Relaxed crystal structures

CuIn5Te8 (P-4), relaxed in r2SCAN+rVV10:
{"group": "P-4", "cell": {"a": 6.203, "c": 12.328}, "sites": [["Cu", "1a", 0, 0, 0], ["In", "1b", 0, 0, 0.5], ["In", "1c", 0.5, 0.5, 0], ["In", "1d", 0.5, 0.5, 0.5], ["In", "2g", 0, 0.5, 0.2312], ["Te", "4h", 0.2243, 0.2765, 0.6416], ["Te", "4h", 0.7375, 0.7935, 0.1266]]}
